Relaxed point defects in ZnAlON (Pmn21)

Each is one defect in a periodic cell, named by the atoms that it adds and removes. Nearby atoms may have rearranged, and its site needn't be the most stable one. Unless it was free, the lattice is the bulk crystal's, which may come from another functional.

One Zn vacancy (Al16N16O16Zn15, charge -1, atomic moments summing to 0.7 μB), loosely relaxed in r2SCAN:
63
Lattice="-6.2796 5.4902 5.0966 -6.2796 5.4902 -5.0966 -6.2796 -5.4902 5.0966" pbc="T T T"
N -6.279 5.135 -3.244
Zn -6.279 3.306 -2.558
Al -7.847 5.941 -2.579
N -10.977 5.836 -0.695
N -7.848 5.816 -0.699
O -9.423 3.313 -0.527
O -6.279 3.306 -0.518
Zn -11.021 2.184 0.042
Zn -7.863 2.191 -0.001
Zn -4.695 2.191 -0.001
Al -9.411 5.052 -0.022
Al -6.279 5.055 -0.024
Zn -10.978 7.682 -0.022
N -12.559 5.348 1.779
N -9.413 -0.367 1.86
N -3.144 -0.366 1.86
N -6.278 -0.3 1.883
N -9.414 5.143 1.853
N -6.279 5.14 1.85
O -14.212 2.126 1.985
O -10.904 2.125 1.985
O -7.849 2.185 2.03
O -4.71 2.185 2.03
O -14.126 7.659 2.031
O -10.992 7.659 2.031
Zn -9.394 -2.201 2.534
Zn -6.279 -2.195 2.451
Zn -3.164 -2.201 2.534
Al -7.861 0.445 2.527
Al -4.696 0.445 2.527
Al -10.989 0.45 2.517
Zn -15.624 3.291 2.522
Zn -9.493 3.291 2.522
Zn -6.279 3.297 2.532
Al -7.843 5.917 2.53
Al -14.181 5.933 2.562
Al -10.936 5.933 2.561
N -10.989 0.326 4.398
N -7.86 0.346 4.402
N -17.269 5.823 4.4
N -14.131 5.828 4.415
N -10.986 5.828 4.415
N -7.847 5.823 4.399
O -6.279 -2.171 4.54
O -9.415 -2.177 4.57
O -15.708 3.314 4.573
O -9.41 3.315 4.573
O -6.279 3.308 4.581
O -12.559 3.323 4.777
Al -6.279 -0.447 4.997
Zn -14.091 2.199 4.999
Zn -11.026 2.199 4.999
Zn -7.816 -3.306 5.139
Al -9.427 -0.438 5.075
Zn -7.859 2.192 5.075
Al -15.706 5.047 5.087
Al -12.558 5.042 5.1
Al -9.411 5.047 5.087
Al -6.279 5.055 5.08
N -9.423 -0.347 6.949
O -14.136 2.154 7.117
O -10.981 2.154 7.117
Al -10.994 0.427 7.627

One Al vacancy (Al15N16O16Zn16, charge -3), relaxed in r2SCAN:
63
Lattice="-6.2796 5.4902 5.0966 -6.2796 5.4902 -5.0966 -6.2796 -5.4902 5.0966" pbc="T T T"
N -6.276 5.151 -3.239
Zn -6.277 3.293 -2.575
Al -7.86 5.904 -2.541
N -10.774 5.962 -0.795
N -7.808 5.801 -0.677
O -9.404 3.324 -0.526
O -6.278 3.308 -0.531
Zn -10.988 2.196 -0.026
Zn -7.856 2.191 -0.032
Zn -4.699 2.191 -0.032
Al -6.278 5.035 0
Al -9.436 5.08 -0.024
Zn -11.033 7.62 -0.002
N -9.43 -0.359 1.835
N -3.123 -0.358 1.836
N -6.278 -0.315 1.802
N -9.401 5.143 1.863
N -6.277 5.14 1.869
O -14.152 2.142 2.042
O -10.963 2.142 2.041
O -7.835 2.204 1.972
O -4.72 2.204 1.973
N -12.557 5.15 2.103
O -14.137 7.673 2.051
O -10.977 7.673 2.052
Zn -12.557 3.31 2.401
Zn -9.389 -2.187 2.532
Zn -3.164 -2.188 2.531
Al -7.849 0.45 2.533
Al -4.706 0.45 2.533
Zn -9.411 3.294 2.55
Al -14.115 5.902 2.526
Al -11 5.902 2.525
Al -7.846 5.928 2.534
Al -10.973 0.414 2.556
Zn -6.278 3.292 2.55
Zn -6.277 -2.086 2.651
N -8.06 0.472 4.302
N -11.028 0.31 4.42
N -17.261 5.807 4.4
N -7.852 5.807 4.4
N -14.165 5.853 4.421
N -10.948 5.854 4.42
O -6.278 -2.414 4.52
O -9.432 -2.165 4.571
O -15.68 3.329 4.575
O -12.556 3.287 4.583
O -9.433 3.33 4.575
O -6.276 3.337 4.591
Al -12.556 5.054 4.998
Zn -7.848 -3.295 5.071
Al -9.398 -0.408 5.072
Zn -7.796 2.128 5.095
Zn -14.13 2.176 5.063
Zn -10.981 2.176 5.063
Al -15.701 5.052 5.078
Al -9.413 5.053 5.079
Al -6.277 5.073 5.081
N -9.433 -0.347 6.959
O -14.128 2.167 7.107
O -10.986 2.166 7.107
Zn -9.423 -2.195 7.646
Al -10.988 0.438 7.631

One Al vacancy (Al15N16O16Zn16, charge -2, atomic moments summing to 0.7 μB), loosely relaxed in r2SCAN:
63
Lattice="-6.2796 5.4902 5.0966 -6.2796 5.4902 -5.0966 -6.2796 -5.4902 5.0966" pbc="T T T"
N -6.277 5.149 -3.237
Zn -6.278 3.295 -2.569
Al -7.858 5.908 -2.553
N -10.784 5.963 -0.785
N -7.822 5.81 -0.685
O -9.405 3.316 -0.526
O -6.277 3.314 -0.527
Zn -10.997 2.19 -0.031
Zn -7.852 2.19 -0.029
Zn -4.702 2.187 -0.031
Al -6.276 5.045 -0.004
Al -9.424 5.055 -0.009
Zn -11.02 7.649 0.006
N -9.422 -0.352 1.843
N -3.131 -0.354 1.839
N -6.275 -0.331 1.814
N -9.407 5.143 1.864
N -6.277 5.144 1.866
O -14.15 2.148 2.037
O -10.966 2.148 2.037
O -7.838 2.194 1.988
O -4.718 2.196 1.984
O -14.139 7.674 2.047
O -10.976 7.675 2.047
N -12.559 5.164 2.072
Zn -12.558 3.31 2.385
Zn -9.388 -2.189 2.531
Zn -3.167 -2.188 2.531
Al -10.977 0.418 2.543
Al -7.837 0.441 2.511
Al -4.713 0.444 2.513
Zn -9.417 3.296 2.546
Zn -6.277 3.297 2.545
Al -14.126 5.915 2.533
Al -10.99 5.915 2.529
Al -7.846 5.929 2.531
Zn -6.277 -2.109 2.658
N -8.046 0.469 4.315
N -11.007 0.321 4.412
N -17.264 5.805 4.398
N -14.156 5.844 4.424
N -10.959 5.842 4.42
N -7.85 5.804 4.396
O -6.278 -2.377 4.541
O -9.429 -2.175 4.571
O -15.686 3.321 4.578
O -12.557 3.296 4.559
O -9.427 3.318 4.577
O -6.278 3.326 4.587
Al -12.557 5.046 5.018
Zn -7.838 -3.303 5.065
Al -9.41 -0.439 5.092
Zn -14.119 2.183 5.067
Zn -10.995 2.184 5.068
Zn -7.812 2.159 5.104
Al -9.409 5.049 5.076
Al -15.705 5.051 5.078
Al -6.278 5.066 5.082
N -9.427 -0.347 6.963
O -14.126 2.169 7.106
O -10.989 2.169 7.107
Zn -9.418 -2.195 7.644
Al -10.988 0.439 7.63

One interstitial O atom (Al16N16O17Zn16, charge -1, atomic moments summing to 0.9 μB), loosely relaxed in r2SCAN:
65
Lattice="-6.2796 5.4902 5.0966 -6.2796 5.4902 -5.0966 -6.2796 -5.4902 5.0966" pbc="T T T"
N -6.242 5.187 -3.228
Zn -6.254 3.331 -2.606
Al -7.814 5.952 -2.541
N -10.997 5.836 -0.676
N -7.844 5.835 -0.675
O -9.421 3.323 -0.596
O -6.272 3.307 -0.576
Zn -10.989 2.161 -0.193
Zn -7.849 2.16 -0.201
Al -9.42 5.051 -0.064
Zn -4.734 2.19 -0.012
Al -12.532 5.024 -0.008
Al -6.309 5.019 -0.007
Zn -11.004 7.677 -0.006
Al -12.555 10.543 0
N -9.419 -0.432 1.786
O -11.142 2.195 1.783
O -7.68 2.197 1.767
N -9.419 5.116 1.842
N -6.314 -0.305 1.869
N -3.138 -0.219 1.933
N -12.54 5.134 1.855
N -6.299 5.134 1.857
O -14.121 2.195 2.03
O -4.712 2.195 2.029
O -10.979 7.633 2.026
O -14.093 7.646 2.056
Zn -3.14 -2.161 2.332
Zn -9.41 3.25 2.283
Zn -9.419 -2.21 2.531
Zn -6.305 -2.159 2.493
Al -7.959 0.528 2.543
Zn -12.563 3.306 2.539
Zn -6.271 3.306 2.537
Al -14.118 5.901 2.502
Al -10.987 5.899 2.543
Al -7.852 5.899 2.544
Al -10.877 0.522 2.555
Al -4.742 0.463 2.555
O -9.41 1.635 3.243
N -11.033 0.259 4.449
N -7.814 0.262 4.443
N -17.268 5.769 4.362
N -14.131 5.767 4.36
N -10.988 5.83 4.415
N -7.852 5.829 4.416
O -6.289 -2.18 4.528
O -15.699 3.266 4.54
O -9.42 -2.208 4.577
O -12.536 3.301 4.58
O -6.305 3.3 4.579
Zn -10.942 2.148 5.048
Zn -7.904 2.154 5.043
Al -15.699 5.007 5.043
Zn -7.828 -3.301 5.085
Al -9.424 -0.468 5.081
Zn -14.115 2.186 5.091
O -9.424 3.373 5.067
Al -12.563 5.053 5.097
Al -9.42 5.12 5.166
N -9.42 -0.351 6.944
O -14.139 2.143 7.124
O -11.027 2.156 7.157
Zn -9.417 -2.197 7.613
Al -11.001 0.411 7.6

One interstitial N atom (Al16N17O16Zn16, charge +3), loosely relaxed in r2SCAN:
65
Lattice="-6.2796 5.4902 5.0966 -6.2796 5.4902 -5.0966 -6.2796 -5.4902 5.0966" pbc="T T T"
N -6.272 5.162 -3.25
Zn -6.277 3.337 -2.56
Al -7.857 5.874 -2.583
N -10.916 5.879 -0.764
N -7.835 5.838 -0.71
O -9.428 3.322 -0.523
O -6.274 3.326 -0.548
Zn -10.997 2.192 -0.027
Zn -7.835 2.268 0.018
Zn -4.708 2.257 -0.006
Al -9.4 5.064 -0.039
Al -6.27 5.063 -0.034
Zn -10.996 7.693 -0.036
N -12.242 5.269 1.563
N -3.126 -0.356 1.826
N -9.395 5.148 1.843
N -6.281 5.129 1.831
N -9.424 -0.338 1.85
N -6.276 -0.333 2.012
O -14.169 2.137 2.013
O -10.992 2.171 2.028
O -7.862 2.219 2.011
O -4.705 2.216 1.991
O -14.123 7.677 2.038
O -10.972 7.715 2.019
N -13.022 4.69 2.168
Zn -6.276 -2.31 2.385
Al -10.98 0.406 2.526
Al -7.924 0.508 2.493
Al -4.619 0.504 2.461
Zn -9.436 3.31 2.541
Zn -6.279 3.305 2.547
Al -7.798 5.896 2.53
Zn -9.371 -2.134 2.567
Zn -3.175 -2.144 2.555
Al -14.531 6.145 2.745
Al -10.635 6.145 2.687
Zn -12.59 2.738 2.906
Al -6.252 -0.447 4.294
N -10.981 0.35 4.395
N -7.868 0.379 4.376
N -17.259 5.834 4.396
N -10.994 5.848 4.441
N -7.847 5.832 4.389
O -6.27 -2.19 4.492
N -14.125 5.853 4.484
O -9.395 -2.161 4.579
O -15.692 3.32 4.563
O -9.409 3.315 4.56
O -6.271 3.319 4.577
O -12.553 3.32 4.738
Zn -7.832 -3.301 5.059
Al -9.413 -0.422 5.067
Zn -14.211 2.151 5.127
Zn -10.896 2.158 5.122
Zn -7.825 2.207 5.075
Al -15.735 5.031 5.109
Al -9.385 5.036 5.081
Al -6.277 5.061 5.077
Al -12.549 5.079 5.173
N -9.453 -0.343 6.948
O -14.171 2.145 7.127
O -10.944 2.142 7.127
Zn -9.422 -2.188 7.635
Al -11.05 0.407 7.631

One interstitial N atom (Al16N17O16Zn16, charge -3), relaxed in r2SCAN:
65
Lattice="-6.2796 5.4902 5.0966 -6.2796 5.4902 -5.0966 -6.2796 -5.4902 5.0966" pbc="T T T"
N -6.348 5.185 -3.213
Zn -6.279 3.292 -2.706
Al -7.895 5.97 -2.556
O -9.467 3.483 -0.843
N -11.027 5.891 -0.717
N -7.862 5.885 -0.684
O -6.267 3.327 -0.606
Zn -7.831 2.187 -0.333
Al -9.45 5.083 -0.101
Zn -4.761 2.143 -0.015
Al -6.308 5.048 -0.032
Zn -10.913 7.712 0.017
Al -12.535 10.599 0.02
Zn -10.752 2.184 0.076
N -8.974 1.562 1.012
N -6.35 -0.277 1.824
N -3.184 -0.233 1.831
N -12.55 5.103 1.771
N -9.42 5.079 1.802
N -6.282 5.157 1.833
N -9.542 -0.592 1.994
O -14.195 2.208 2.03
O -4.7 2.219 2.011
O -14.128 7.641 1.962
O -11.02 7.556 2.048
O -11.198 2.156 2.238
Zn -9.289 3.117 2.189
Zn -3.17 -2.163 2.29
Al -8.019 0.583 2.44
Al -14.127 5.882 2.405
Zn -6.303 -2.142 2.517
Al -4.774 0.485 2.512
Al -11.003 5.821 2.499
Al -7.862 5.861 2.521
Zn -9.452 -2.349 2.626
Al -11.02 0.398 2.563
Zn -12.645 3.334 2.588
Zn -15.708 3.374 2.615
Zn -6.138 3.412 2.673
O -7.609 2.314 2.928
N -14.056 5.678 4.203
N -7.898 0.19 4.396
N -11.014 0.281 4.43
N -17.295 5.846 4.374
N -10.994 5.794 4.371
N -7.852 5.809 4.392
O -6.208 -2.222 4.554
O -12.568 3.285 4.636
O -15.683 3.402 4.616
O -9.437 -2.281 4.656
O -9.455 3.316 4.782
O -6.154 3.376 4.79
Zn -7.821 2.152 4.905
Al -6.299 -0.47 5.012
Zn -10.984 2.15 4.992
Zn -7.783 -3.312 5.089
Al -9.448 -0.507 5.057
Zn -14.172 2.238 5.115
Al -12.576 5.038 5.052
Al -9.429 5.055 5.075
Al -15.646 5.312 5.219
N -9.468 -0.332 6.914
O -11.051 2.181 7.07
O -14.128 2.116 7.153
Al -11.004 0.469 7.622

One interstitial N atom (Al16N17O16Zn16, charge -2, atomic moments summing to 0.8 μB), relaxed in r2SCAN:
65
Lattice="-6.2796 5.4902 5.0966 -6.2796 5.4902 -5.0966 -6.2796 -5.4902 5.0966" pbc="T T T"
N -6.345 5.189 -3.217
Zn -6.269 3.297 -2.719
Al -7.894 5.967 -2.554
O -9.454 3.479 -0.816
N -11.029 5.885 -0.708
N -7.86 5.887 -0.683
O -6.243 3.352 -0.615
Zn -7.811 2.269 -0.406
Al -9.449 5.098 -0.093
Zn -10.767 2.166 0.014
Zn -4.751 2.155 0.001
Al -6.304 5.067 -0.023
Zn -10.931 7.712 0.006
Al -12.556 10.59 0.014
N -8.877 1.498 0.914
N -6.34 -0.301 1.832
N -3.184 -0.236 1.837
N -12.558 5.103 1.807
N -9.427 5.083 1.804
N -6.293 5.143 1.842
N -9.54 -0.565 2.005
O -14.165 2.209 2.038
O -4.72 2.215 2.029
O -11.012 7.573 2.038
O -14.134 7.651 1.987
O -11.081 2.142 2.156
Zn -9.303 3.138 2.203
Zn -3.181 -2.156 2.301
Al -14.139 5.893 2.415
Zn -6.302 -2.157 2.54
Al -7.979 0.521 2.459
Al -4.771 0.476 2.522
Al -11.004 5.84 2.508
Al -7.868 5.872 2.522
Zn -9.45 -2.336 2.639
Al -11.031 0.382 2.58
Zn -12.583 3.3 2.556
Zn -15.709 3.354 2.599
Zn -6.192 3.382 2.663
O -7.703 2.287 2.892
N -14.079 5.733 4.25
N -7.886 0.187 4.414
N -11.014 0.311 4.44
N -17.301 5.824 4.38
N -10.999 5.815 4.379
N -7.861 5.819 4.392
O -6.203 -2.224 4.575
O -12.574 3.307 4.597
O -15.683 3.398 4.618
O -9.436 -2.267 4.663
O -9.468 3.328 4.755
O -6.191 3.361 4.758
Zn -7.852 2.148 4.906
Al -6.293 -0.473 5.039
Zn -10.992 2.172 5.028
Zn -7.79 -3.31 5.092
Al -9.449 -0.497 5.069
Zn -14.161 2.238 5.114
Al -12.565 5.05 5.062
Al -9.434 5.065 5.077
Al -15.683 5.235 5.212
N -9.465 -0.337 6.929
O -14.132 2.128 7.149
O -11.05 2.174 7.091
Al -11.01 0.451 7.626

One interstitial Al atom (Al17N16O16Zn16, charge +3), loosely relaxed in r2SCAN:
65
Lattice="-6.2796 5.4902 5.0966 -6.2796 5.4902 -5.0966 -6.2796 -5.4902 5.0966" pbc="T T T"
N -6.277 5.178 -3.245
Zn -6.169 3.341 -2.681
Al -7.848 5.909 -2.53
Zn -7.596 2.227 -0.663
N -10.973 5.737 -0.669
N -7.865 5.739 -0.671
Zn -11.252 2.213 -0.63
O -6.14 3.366 -0.591
O -9.419 3.081 -0.228
Zn -10.996 7.603 -0.058
Zn -4.649 2.194 0.005
Al -12.562 5.055 0.016
Al -6.276 5.056 0.013
Al -9.418 4.982 0.052
Al -9.407 1.726 1.048
N -9.418 -0.161 1.776
N -6.279 -0.315 1.855
N -3.139 -0.321 1.902
N -12.541 5.131 1.881
N -6.296 5.131 1.878
N -9.419 5.168 1.904
O -14.093 2.158 2.043
O -4.744 2.157 2.044
O -10.953 7.678 1.98
O -10.836 2.163 2.056
O -7.998 2.164 2.072
O -14.105 7.649 2.156
Zn -3.143 -2.189 2.312
Zn -6.381 -2.154 2.422
Zn -9.417 -2.16 2.496
Zn -12.529 3.281 2.514
Zn -6.306 3.282 2.514
Al -14.134 5.84 2.503
Al -10.989 5.953 2.545
Al -7.848 5.952 2.543
Al -11.055 0.421 2.62
Al -7.78 0.419 2.624
Al -4.709 0.418 2.568
Zn -9.421 3.525 2.869
N -17.234 5.811 4.416
N -14.166 5.82 4.416
N -10.993 5.849 4.418
N -7.847 5.849 4.416
O -9.42 -2.133 4.505
O -6.418 -2.126 4.509
N -10.991 0.368 4.459
N -7.846 0.366 4.462
O -15.698 3.222 4.555
O -12.566 3.314 4.574
O -6.273 3.311 4.576
O -9.42 3.333 4.786
Zn -14.119 2.114 5.041
Al -15.698 4.915 4.992
Zn -7.913 -3.297 5.101
Al -9.419 -0.429 5.095
Zn -11.035 2.195 5.125
Zn -7.805 2.195 5.122
Al -12.552 5.062 5.085
Al -9.42 5.133 5.139
Al -6.29 5.059 5.082
N -9.42 -0.397 6.959
O -14.161 2.188 7.077
O -11.013 2.157 7.249
Zn -9.419 -2.258 7.599
Al -10.985 0.351 7.602

O in place of one Zn atom (Al16N16O17Zn15, charge +2), loosely relaxed in r2SCAN:
64
Lattice="-6.2796 5.4902 5.0966 -6.2796 5.4902 -5.0966 -6.2796 -5.4902 5.0966" pbc="T T T"
N -6.287 5.138 -3.261
Zn -6.288 3.328 -2.554
Al -7.828 5.924 -2.572
N -10.963 5.844 -0.706
N -7.859 5.814 -0.703
O -9.43 3.31 -0.547
O -6.287 3.31 -0.536
Zn -11.019 2.18 -0.032
Zn -7.86 2.243 0.002
Zn -4.716 2.243 0.003
Al -9.42 5.043 -0.029
Al -6.285 5.057 -0.036
Zn -11.009 7.675 -0.019
N -9.451 -0.358 1.849
N -3.12 -0.362 1.846
N -6.286 5.129 1.835
O -14.241 2.12 1.938
O -10.892 2.123 1.933
N -9.422 5.117 1.853
O -7.856 2.202 2.007
O -4.715 2.202 2.006
O -14.094 7.626 2.032
O -11.039 7.625 2.034
N -6.285 -0.317 2.082
Zn -6.286 -2.347 2.293
N -12.545 4.771 2.306
Zn -9.415 -2.187 2.535
Zn -3.157 -2.189 2.534
Al -11.027 0.435 2.522
Al -7.958 0.5 2.513
Al -4.611 0.501 2.511
Zn -15.661 3.276 2.535
Zn -9.469 3.277 2.532
Zn -6.285 3.301 2.545
Al -7.829 5.895 2.524
O -12.558 3.622 2.555
Al -14.379 6.028 2.672
Al -10.754 6.025 2.669
Al -6.288 -0.492 4.255
O -6.286 -2.229 4.442
N -10.992 0.326 4.391
N -7.892 0.355 4.393
N -17.269 5.813 4.382
N -7.86 5.814 4.385
N -14.118 5.826 4.474
N -11.014 5.825 4.473
O -9.424 -2.181 4.551
O -15.717 3.298 4.566
O -9.414 3.298 4.564
O -6.285 3.303 4.575
Zn -14.142 2.17 5.018
Zn -10.989 2.172 5.018
O -12.566 3.329 4.96
Zn -7.835 -3.308 5.07
Al -9.434 -0.449 5.069
Zn -7.84 2.186 5.076
Al -15.745 5.013 5.094
Al -9.386 5.013 5.091
Al -6.284 5.048 5.069
Al -12.566 5.069 5.246
N -9.427 -0.374 6.951
O -14.208 2.124 7.1
O -10.924 2.124 7.099
Al -11.022 0.404 7.618

O in place of one Zn atom (Al16N16O17Zn15, charge +1, atomic moments summing to 0.8 μB), loosely relaxed in r2SCAN:
64
Lattice="-6.2796 5.4902 5.0966 -6.2796 5.4902 -5.0966 -6.2796 -5.4902 5.0966" pbc="T T T"
N -6.285 5.118 -3.258
Zn -6.285 3.31 -2.551
Al -7.834 5.915 -2.585
N -10.959 5.845 -0.702
N -7.859 5.801 -0.709
O -9.44 3.307 -0.54
O -6.287 3.298 -0.529
Zn -11.03 2.168 -0.003
Zn -7.875 2.235 0.008
Zn -4.699 2.236 0.007
Al -9.42 5.037 -0.019
Al -6.287 5.047 -0.035
Zn -11.001 7.677 -0.014
N -6.285 5.123 1.835
N -9.443 -0.387 1.851
N -3.128 -0.388 1.852
O -14.257 2.09 1.941
O -10.875 2.091 1.942
N -9.426 5.121 1.859
O -7.858 2.201 2.016
O -4.715 2.2 2.015
O -14.105 7.626 2.038
O -11.025 7.626 2.038
N -6.286 -0.317 2.085
Zn -6.284 -2.349 2.28
N -12.566 5.01 2.286
Zn -9.401 -2.206 2.538
Zn -3.167 -2.208 2.538
Al -11.016 0.425 2.513
Al -7.966 0.497 2.51
Al -4.607 0.496 2.51
Zn -15.633 3.274 2.526
Zn -9.499 3.276 2.526
Zn -6.285 3.297 2.546
O -12.567 3.824 2.53
Al -7.835 5.886 2.523
Al -14.333 5.999 2.658
Al -10.797 6 2.658
Al -6.285 -0.492 4.244
O -6.286 -2.227 4.434
N -10.993 0.311 4.389
N -7.892 0.355 4.394
N -17.274 5.803 4.385
N -7.857 5.804 4.384
N -14.125 5.831 4.485
N -11.005 5.831 4.485
O -9.414 -2.182 4.557
O -15.71 3.296 4.565
O -9.419 3.296 4.565
O -6.285 3.292 4.579
Zn -14.132 2.166 4.992
Zn -10.997 2.166 4.992
O -12.565 3.336 4.963
Zn -7.823 -3.32 5.093
Al -9.431 -0.453 5.077
Zn -7.848 2.186 5.083
Al -15.742 5.015 5.094
Al -9.388 5.015 5.095
Al -6.286 5.041 5.069
Al -12.566 5.078 5.239
N -9.425 -0.37 6.956
O -14.195 2.113 7.087
O -10.934 2.111 7.087
Al -11.015 0.395 7.621

O in place of one Zn atom (Al16N16O17Zn15, charge -1, atomic moments summing to 0.7 μB), loosely relaxed in r2SCAN:
64
Lattice="-6.2796 5.4902 5.0966 -6.2796 5.4902 -5.0966 -6.2796 -5.4902 5.0966" pbc="T T T"
N -6.277 5.091 -3.238
Al -7.846 5.9 -2.591
Zn -6.264 3.265 -2.548
N -10.941 5.834 -0.74
N -7.835 5.794 -0.715
O -9.438 3.305 -0.533
O -6.279 3.288 -0.513
Zn -11.041 2.171 0.031
Zn -4.692 2.177 0.001
Al -9.393 5.04 -0.038
Al -6.271 5.039 -0.026
Zn -10.966 7.665 -0.038
Zn -7.88 2.232 0.069
N -12.188 5.141 1.605
N -3.139 -0.41 1.846
N -9.332 5.12 1.834
N -6.272 5.117 1.844
N -9.426 -0.38 1.896
N -6.277 -0.273 1.86
O -14.233 2.068 1.958
O -10.912 2.105 1.977
O -4.696 2.182 2.017
O -10.95 7.662 2.018
O -7.855 2.192 2.082
O -14.088 7.564 2.05
Zn -6.271 -2.199 2.32
Zn -3.147 -2.234 2.533
Al -11.002 0.435 2.528
Al -7.863 0.44 2.521
Al -4.681 0.439 2.489
Zn -15.595 3.274 2.511
Zn -9.513 3.282 2.523
Zn -6.264 3.282 2.541
O -13.041 4.656 2.548
Al -7.804 5.9 2.535
Al -10.79 5.963 2.55
Zn -9.363 -2.205 2.558
Al -14.341 5.913 2.693
O -6.279 -2.218 4.44
N -10.985 0.311 4.4
N -7.856 0.312 4.408
N -17.293 5.798 4.415
N -10.98 5.82 4.386
N -7.848 5.793 4.399
N -14.208 5.888 4.524
O -9.409 -2.195 4.584
O -15.698 3.317 4.573
O -9.406 3.285 4.575
O -6.279 3.276 4.59
Al -6.246 -0.493 4.846
O -12.563 3.286 4.943
Zn -14.11 2.166 4.994
Zn -11.012 2.171 5.011
Al -12.587 5.042 5.038
Zn -7.8 -3.326 5.121
Al -9.429 -0.457 5.086
Zn -7.851 2.153 5.082
Al -15.743 5.037 5.139
Al -9.412 5.019 5.081
Al -6.291 5.021 5.09
N -9.483 -0.36 6.956
O -14.142 2.128 7.117
O -10.958 2.128 7.126
Al -11.025 0.41 7.642

O in place of one Al atom (Al15N16O17Zn16, charge +1), loosely relaxed in r2SCAN:
64
Lattice="-6.2796 5.4902 5.0966 -6.2796 5.4902 -5.0966 -6.2796 -5.4902 5.0966" pbc="T T T"
N -6.278 5.173 -3.232
Al -7.866 5.931 -2.566
Zn -6.278 3.338 -2.539
N -7.903 5.813 -0.693
N -11.182 5.894 -0.589
O -9.427 3.303 -0.522
O -6.278 3.313 -0.51
Zn -10.976 2.132 -0.028
Zn -7.845 2.184 -0.014
Zn -4.713 2.184 -0.012
Al -9.446 5.002 0.024
Al -6.279 5.058 -0.021
O -12.552 5.309 0.036
Zn -11.001 7.777 0.025
N -12.558 5.271 1.706
N -6.278 -0.409 1.82
N -6.276 5.15 1.846
N -9.372 -0.326 1.891
N -3.185 -0.327 1.891
N -9.424 5.138 1.861
O -14.147 2.179 2.026
O -10.969 2.179 2.026
O -14.139 7.715 2.035
O -10.976 7.715 2.037
O -7.831 2.151 2.055
O -4.726 2.151 2.057
Zn -12.558 3.313 2.341
Zn -9.363 -2.185 2.537
Zn -3.192 -2.186 2.537
Al -10.971 0.44 2.532
Al -7.774 0.409 2.508
Al -4.782 0.409 2.509
Zn -9.415 3.293 2.546
Zn -6.278 3.319 2.533
Al -7.842 5.917 2.532
Al -14.187 5.991 2.504
Al -10.929 5.99 2.504
Zn -6.278 -2.231 2.608
N -10.933 0.322 4.405
O -12.558 3.317 4.435
N -17.232 5.77 4.402
N -14.104 5.825 4.363
N -11.011 5.825 4.362
N -7.883 5.77 4.4
O -6.278 -2.501 4.493
N -7.659 0.406 4.503
O -9.41 -2.189 4.575
O -15.683 3.299 4.587
O -9.433 3.299 4.587
O -6.278 3.343 4.573
Al -12.558 5.019 5.04
Zn -7.86 -3.358 5.069
Al -9.389 -0.489 5.119
Zn -14.095 2.181 5.056
Zn -11.02 2.181 5.055
Zn -7.834 2.287 5.12
Al -15.67 5.044 5.085
Al -9.445 5.044 5.085
Al -6.278 5.083 5.079
N -9.411 -0.353 6.956
O -10.975 2.15 7.076
O -14.14 2.15 7.076
Zn -9.421 -2.198 7.644
Al -10.992 0.427 7.63

O in place of one Al atom (Al15N16O17Zn16, charge +3), loosely relaxed in r2SCAN:
64
Lattice="-6.2796 5.4902 5.0966 -6.2796 5.4902 -5.0966 -6.2796 -5.4902 5.0966" pbc="T T T"
N -6.284 5.143 -3.233
Zn -6.283 3.309 -2.553
Al -7.864 5.911 -2.562
N -11.322 5.829 -0.717
N -7.926 5.804 -0.69
O -9.46 3.296 -0.535
O -6.289 3.31 -0.531
Zn -11.013 2.149 -0.012
Zn -7.86 2.219 -0.022
Zn -4.723 2.216 -0.022
Al -9.449 4.983 0.021
Al -6.292 5.055 -0.029
Zn -11.007 7.788 0.023
N -6.281 -0.413 1.805
N -6.286 5.15 1.843
N -9.39 -0.346 1.893
N -3.176 -0.348 1.887
N -9.448 5.134 1.857
O -14.143 2.155 2.019
O -10.99 2.154 2.019
O -7.848 2.173 2.025
O -4.722 2.172 2.024
O -14.137 7.664 1.998
O -10.995 7.664 1.998
N -12.565 5.151 2.253
Al -7.788 0.434 2.389
Al -4.773 0.431 2.392
Zn -9.385 -2.204 2.529
Zn -3.187 -2.204 2.531
Al -10.986 0.422 2.536
Zn -12.565 3.235 2.506
Zn -9.447 3.28 2.529
Zn -6.285 3.319 2.509
Al -7.85 5.916 2.522
Zn -6.287 -2.218 2.59
Al -14.212 5.973 2.58
Al -10.919 5.973 2.581
N -10.937 0.316 4.408
N -7.491 0.348 4.377
N -17.256 5.79 4.401
N -14.138 5.831 4.443
N -10.99 5.829 4.444
N -7.871 5.791 4.398
O -6.286 -2.365 4.514
O -9.397 -2.197 4.56
O -15.703 3.281 4.572
O -12.566 3.266 4.552
O -9.427 3.277 4.57
O -6.283 3.309 4.552
O -6.282 -0.081 4.891
Al -12.565 4.995 5.035
Zn -7.838 -3.34 5.086
Al -9.431 -0.517 5.123
Zn -14.121 2.156 5.096
Zn -11.01 2.158 5.098
Zn -7.839 2.306 5.126
Al -15.713 5.019 5.098
Al -9.413 5.017 5.095
Al -6.285 5.062 5.084
N -9.405 -0.355 6.953
O -14.141 2.157 7.108
O -10.991 2.158 7.11
Zn -9.404 -2.208 7.629
Al -11.004 0.427 7.622
